Relaxed structures: Pbcn W2C(010) on Pnnm RuAs2(010)

2 cells of W2C(010) on 3 of RuAs2(010), with [001] along [100]; the film is strained by +4.5% and −4.6% in the plane and +0.6% along its normal. The learned potential PET-MAD placed the film on the substrate, for up to three pairs of terminations. DFT then relaxed up to 6 Å on each side of the interface, with the rest of the substrate held and the rest of the film rigid, and the same atoms of each slab alone.

The interface (48 As, 16 C, 24 Ru and 32 W atoms), relaxed in r2SCAN+rVV10:
120
Lattice="0 5.4274 0 -8.975 0 0 0 0 50.4" pbc="T T F"
As -8.973 4.524 7.291
As -5.981 4.524 7.291
As -2.989 4.524 7.291
Ru -7.478 2.789 8.235
Ru -4.487 2.789 8.235
Ru -1.495 2.789 8.235
As -8.968 0.959 8.948
As -5.976 0.959 8.948
As -2.985 0.959 8.948
As -7.473 3.649 10.417
As -4.481 3.649 10.417
As -1.489 3.649 10.417
Ru -8.969 0.01 11.23
Ru -5.977 0.01 11.23
Ru -2.985 0.01 11.23
As -7.473 1.773 12.059
As -4.481 1.773 12.059
As -1.49 1.773 12.059
As -5.983 4.502 13.489
As -2.992 4.502 13.489
As 0 4.502 13.489
Ru -7.479 2.714 14.316
Ru -4.487 2.714 14.316
Ru -1.496 2.714 14.316
As -5.983 0.925 15.143
As -2.992 0.925 15.143
As 0 0.925 15.143
As -7.479 3.639 16.585
As -4.487 3.639 16.585
As -1.496 3.639 16.585
Ru -5.983 0 17.412
Ru -2.992 0 17.412
Ru 0 0 17.412
As -7.479 1.789 18.239
As -4.487 1.789 18.239
As -1.496 1.789 18.239
As -5.983 4.502 19.682
As -2.992 4.502 19.682
As 0 4.502 19.682
Ru -7.479 2.714 20.509
Ru -4.487 2.714 20.509
Ru -1.496 2.714 20.509
As -5.983 0.925 21.336
As -2.992 0.925 21.336
As 0 0.925 21.336
As -7.479 3.639 22.778
As -4.487 3.639 22.778
As -1.496 3.639 22.778
Ru -5.983 0 23.605
Ru -2.992 0 23.605
Ru 0 0 23.605
As -7.479 1.789 24.432
As -4.487 1.789 24.432
As -1.496 1.789 24.432
As -8.971 4.475 25.836
As -5.96 4.492 25.861
As -2.994 4.512 25.889
Ru -7.458 2.719 26.669
Ru -4.467 2.721 26.72
Ru -1.502 2.72 26.688
As -5.958 0.926 27.534
As 0 0.916 27.467
As -2.983 0.933 27.593
As -7.448 3.772 28.817
As -1.51 3.777 28.878
As -4.506 3.746 29.001
Ru -8.936 0.031 29.664
Ru -6.051 0.057 29.78
Ru -2.931 0.022 29.906
As -7.616 1.984 30.427
As -1.223 1.987 30.448
As -4.499 1.805 30.59
C -7.62 4.827 32.229
C -3.131 4.816 32.196
W -6.419 1.041 32.515
W -2.017 1.03 32.538
W -8.77 3.201 32.515
W -4.283 3.207 32.616
C -7.613 2.122 33.806
W -8.795 0.324 33.868
W -4.3 0.309 33.926
C -3.116 2.123 33.873
W -6.441 3.933 33.894
W -1.95 3.948 33.89
C -0.876 4.836 35.442
W -6.54 1.233 35.456
W -2.052 1.218 35.48
W -8.706 3.005 35.45
W -4.21 3.006 35.472
C -5.382 4.832 35.456
W -8.698 0.319 36.935
C -5.379 2.117 36.95
C -0.883 2.12 36.948
W -6.536 3.919 36.942
W -2.037 3.922 36.943
W -4.224 0.317 36.954
W -6.461 1.203 38.52
W -1.974 1.203 38.52
W -8.775 3.032 38.519
W -4.287 3.032 38.519
C -7.618 4.832 38.501
C -3.13 4.832 38.501
W -8.776 0.297 39.988
W -4.289 0.297 39.988
C -7.617 2.116 40.008
C -3.13 2.116 40.008
W -6.463 3.936 39.988
W -1.975 3.936 39.988
W -6.595 1.181 41.611
W -2.108 1.181 41.611
W -8.646 3.051 41.608
W -4.158 3.051 41.608
C -5.377 4.829 41.578
C -0.889 4.829 41.578
W -8.706 0.479 42.854
W -4.218 0.479 42.854
W -6.536 3.752 42.852
W -2.049 3.752 42.852
C -5.37 2.12 43.179
C -0.883 2.12 43.179

The strained slab of Pbcn W2C(010) alone (16 C and 32 W atoms), relaxed in r2SCAN+rVV10:
48
Lattice="0 5.4274 0 -8.975 0 0 0 0 24" pbc="T T F"
C -7.583 4.867 6.564
C -3.095 4.867 6.564
W -6.395 1.074 6.88
W -1.907 1.074 6.88
W -8.771 3.231 6.88
W -4.283 3.231 6.88
W -8.785 0.359 8.116
W -4.298 0.359 8.116
C -7.583 2.153 8.104
C -3.095 2.153 8.104
W -6.38 3.946 8.116
W -1.893 3.946 8.116
W -6.523 1.278 9.736
W -2.035 1.278 9.736
W -8.643 3.028 9.736
W -4.155 3.028 9.736
C -5.339 4.867 9.701
C -0.851 4.867 9.701
W -8.67 0.348 11.207
W -4.183 0.348 11.207
C -5.339 2.153 11.215
C -0.851 2.153 11.215
W -6.495 3.958 11.207
W -2.008 3.958 11.207
W -6.426 1.239 12.786
W -1.938 1.239 12.786
W -8.739 3.068 12.785
W -4.252 3.068 12.785
C -7.582 4.868 12.767
C -3.095 4.868 12.767
W -8.741 0.333 14.254
W -4.253 0.333 14.254
C -7.582 2.152 14.274
C -3.095 2.152 14.274
W -6.428 3.972 14.254
W -1.94 3.972 14.254
C -5.342 4.865 15.844
C -0.854 4.865 15.844
W -6.56 1.217 15.877
W -2.072 1.217 15.877
W -8.61 3.087 15.873
W -4.123 3.087 15.873
W -8.67 0.515 17.119
W -4.183 0.515 17.119
W -6.501 3.788 17.118
W -2.013 3.788 17.118
C -5.335 2.156 17.445
C -0.847 2.156 17.445

The interface (48 As, 16 C, 24 Ru and 32 W atoms), relaxed in r2SCAN+rVV10:
120
Lattice="0 5.4274 0 -8.975 0 0 0 0 50.4" pbc="T T F"
As -8.973 4.524 7.294
As -5.981 4.524 7.294
As -2.989 4.524 7.294
Ru -7.478 2.789 8.238
Ru -4.487 2.789 8.238
Ru -1.495 2.789 8.238
As -8.968 0.959 8.951
As -5.976 0.959 8.951
As -2.985 0.959 8.951
As -7.473 3.649 10.419
As -4.481 3.649 10.419
As -1.489 3.649 10.419
Ru -8.969 0.01 11.233
Ru -5.977 0.01 11.233
Ru -2.985 0.01 11.233
As -7.473 1.773 12.062
As -4.481 1.773 12.062
As -1.49 1.773 12.062
As -5.983 4.502 13.492
As -2.992 4.502 13.492
As 0 4.502 13.492
Ru -7.479 2.714 14.319
Ru -4.487 2.714 14.319
Ru -1.496 2.714 14.319
As -5.983 0.925 15.146
As -2.992 0.925 15.146
As 0 0.925 15.146
As -7.479 3.639 16.588
As -4.487 3.639 16.588
As -1.496 3.639 16.588
Ru -5.983 0 17.415
Ru -2.992 0 17.415
Ru 0 0 17.415
As -7.479 1.789 18.242
As -4.487 1.789 18.242
As -1.496 1.789 18.242
As -5.983 4.502 19.684
As -2.992 4.502 19.684
As 0 4.502 19.684
Ru -7.479 2.714 20.511
Ru -4.487 2.714 20.511
Ru -1.496 2.714 20.511
As -5.983 0.925 21.338
As -2.992 0.925 21.338
As 0 0.925 21.338
As -7.479 3.639 22.781
As -4.487 3.639 22.781
As -1.496 3.639 22.781
Ru -5.983 0 23.608
Ru -2.992 0 23.608
Ru 0 0 23.608
As -7.479 1.789 24.435
As -4.487 1.789 24.435
As -1.496 1.789 24.435
As -8.963 4.481 25.836
As -5.965 4.515 25.899
As -3.01 4.49 25.859
Ru -7.459 2.731 26.693
Ru -4.496 2.711 26.73
Ru -1.5 2.726 26.661
As -8.954 0.919 27.477
As -3 0.923 27.535
As -5.977 0.939 27.611
As -1.506 3.816 28.779
As -7.44 3.81 28.886
As -4.446 3.724 29.032
Ru -0.046 0.029 29.705
Ru -2.932 0.042 29.789
Ru -5.973 0.025 29.956
As -7.702 1.996 30.408
As -1.272 2.062 30.361
As -4.398 1.802 30.619
C -1.126 5.029 32.173
C -5.709 5.055 32.255
W -2.321 1.267 32.446
W -0.146 3.314 32.418
W -6.628 1.408 32.48
W -4.661 3.359 32.498
W -0.09 0.556 33.919
C -7.927 2.337 33.854
C -3.421 2.334 33.884
W -6.787 4.117 33.93
W -2.279 4.11 33.873
W -4.559 0.539 33.976
W -6.782 1.416 35.418
W -2.261 1.398 35.404
W -4.577 3.243 35.405
W -0.1 3.252 35.395
C -3.407 5.03 35.42
C -7.931 5.052 35.41
W -4.527 0.541 36.959
W -0.044 0.539 36.962
C -5.673 2.332 36.969
C -1.181 2.329 36.968
W -6.818 4.119 36.953
W -2.33 4.111 36.962
W -6.823 1.406 38.47
W -2.336 1.406 38.47
W -4.521 3.252 38.471
W -0.034 3.252 38.471
C -5.671 5.043 38.459
C -1.184 5.043 38.459
W -4.578 0.54 40.005
W -0.09 0.54 40.005
C -7.916 2.331 40
C -3.429 2.331 40
W -6.767 4.12 40.005
W -2.279 4.12 40.005
W -6.789 1.393 41.532
W -2.301 1.393 41.532
W -4.557 3.26 41.534
W -0.07 3.26 41.534
C -7.916 5.041 41.542
C -3.429 5.041 41.542
W -4.737 0.558 42.913
W -0.249 0.558 42.913
W -6.611 4.093 42.914
W -2.123 4.093 42.914
C -5.672 2.327 43.171
C -1.185 2.327 43.171

The strained slab of Pbcn W2C(010) alone (16 C and 32 W atoms), relaxed in r2SCAN+rVV10:
48
Lattice="0 5.4274 0 -8.975 0 0 0 0 24" pbc="T T F"
C -5.652 5.089 6.513
C -1.164 5.089 6.513
W -6.554 1.46 6.766
W -2.067 1.46 6.766
W -4.748 3.291 6.766
W -0.261 3.291 6.766
C -7.895 2.376 8.121
C -3.408 2.376 8.121
W -4.584 0.625 8.223
W -0.096 0.625 8.222
W -6.719 4.126 8.223
W -2.232 4.126 8.223
W -6.74 1.449 9.688
W -2.253 1.449 9.688
W -4.562 3.302 9.688
W -0.075 3.302 9.688
C -7.895 5.089 9.686
C -3.408 5.089 9.686
W -4.505 0.584 11.245
W -0.017 0.584 11.245
W -6.798 4.169 11.245
W -2.31 4.169 11.245
C -5.651 2.376 11.256
C -1.164 2.376 11.256
C -5.651 5.09 12.743
C -1.163 5.09 12.743
W -6.802 1.453 12.755
W -2.315 1.453 12.755
W -4.501 3.299 12.756
W -0.013 3.299 12.756
W -4.557 0.587 14.29
W -0.07 0.587 14.29
C -7.896 2.378 14.285
C -3.408 2.378 14.285
W -6.746 4.167 14.29
W -2.259 4.167 14.29
W -6.768 1.44 15.816
W -2.281 1.44 15.816
W -4.537 3.307 15.819
W -0.049 3.307 15.819
C -7.896 5.088 15.827
C -3.408 5.088 15.827
W -4.716 0.605 17.198
W -0.229 0.605 17.198
W -6.59 4.14 17.199
W -2.103 4.14 17.199
C -5.652 2.374 17.456
C -1.164 2.374 17.456
